Relaxed structures from a DFT study of perovskite SrTiO3; (110) film clamped to the lattice of SrIrO3

They can include metastable forms, forms that only their symmetry keeps from distorting, and reference structures, such as a clean host or a free molecule. Many lattices were held, and may come from another functional. Learned potentials proposed many of the starting structures, and made any amorphous part.

A crystal, started in the perovskite structure (12 O, 4 Sr and 4 Ti atoms), loosely relaxed in PBEsol while clamped as a (110) film:
20
Lattice="3.8968 -0.0279 -3.9261 3.8968 -0.0279 3.928 0.0606 -7.7983 -0.0019" pbc="T T T"
O 3.998 -6.119 -1.973
O 2.205 -3.984 -1.956
O 5.76 -4.011 -1.9
O 3.966 -1.879 -1.881
O 5.901 -5.988 0.038
O 2.094 -5.907 0.037
Sr 3.932 -3.941 -0.016
O 1.974 -2.061 0.038
O 5.961 -2.036 0.039
Sr 3.898 -0.043 -0.015
Ti 1.985 -5.871 1.929
Ti 5.887 -5.893 1.931
Ti 1.959 -1.966 1.931
Ti 5.851 -2 1.931
O 3.996 -5.778 2.046
O 3.967 -2.22 1.955
O 2.175 -0.085 1.972
O 5.73 -0.111 2.028
Sr 3.929 -3.943 3.911
Sr 3.901 -0.042 3.912

A crystal, started in the perovskite structure (SrTiO3), relaxed in PBEsol while clamped as a (110) film:
{"group": "Cc", "cell": {"a": 9.57, "b": 5.554, "c": 5.472, "beta": 124.84}, "sites": [["O", "4a", 0.0088, 0.4878, 0.0284], ["O", "4a", 0.2445, 0.2218, 0.001], ["O", "4a", 0.4806, 0.4885, 0.9763], ["Sr", "4a", 0.2545, 0.25, 0.5017], ["Ti", "4a", 0.0065, 0.2495, 0.7521]]}

A crystal, started in the perovskite structure (12 O, 4 Sr and 4 Ti atoms), relaxed in r2SCAN+rVV10 while clamped as a (110) film:
20
Lattice="3.9036 -0.0292 -3.9335 3.9036 -0.0292 3.934 0.0603 -7.8092 -0.0005" pbc="T T T"
Sr 3.928 -3.934 -3.898
Sr 3.898 -0.029 -3.898
O 3.964 -5.918 -2.087
Ti 1.989 -5.879 -1.912
Ti 5.888 -5.904 -1.912
O 2.051 -3.898 -1.917
Ti 1.954 -1.97 -1.912
Ti 5.862 -2.004 -1.912
O 3.934 -1.905 -1.912
O 2.098 -5.935 -0.036
O 5.825 -5.799 -0.036
Sr 3.928 -3.934 0.036
O 5.971 -2.059 -0.036
O 1.892 -1.865 -0.036
Sr 3.898 -0.029 0.036
O 3.934 -2.013 1.847
O 5.877 -7.831 1.853
O 1.944 -3.897 1.853
O 2.081 -7.802 2.016
O 3.964 -5.81 2.022

A crystal, started in the perovskite structure (12 O, 4 Sr and 4 Ti atoms), relaxed in LDA while clamped as a (110) film:
20
Lattice="3.8587 -0.0355 -3.8868 3.8587 -0.0355 3.9015 0.0708 -7.7172 -0.0147" pbc="T T T"
Sr 3.885 -3.888 -3.875
Sr 3.858 -0.038 -3.868
O 3.925 -5.977 -2.041
O 5.664 -3.893 -2.034
Ti 1.975 -5.807 -1.921
Ti 5.834 -5.842 -1.914
O 2.154 -3.859 -1.903
Ti 5.798 -1.984 -1.906
Ti 1.94 -1.948 -1.914
O 3.888 -1.769 -1.895
Sr 3.921 -7.747 0.012
O 2.066 -5.86 -0.027
O 5.781 -5.752 -0.02
Sr 3.893 -3.897 0.019
O 5.889 -2.037 -0.013
O 1.887 -1.858 -0.02
O 5.699 -7.752 1.853
O 3.89 -2.119 1.86
O 2.19 -7.717 1.984
O 3.924 -5.628 1.992
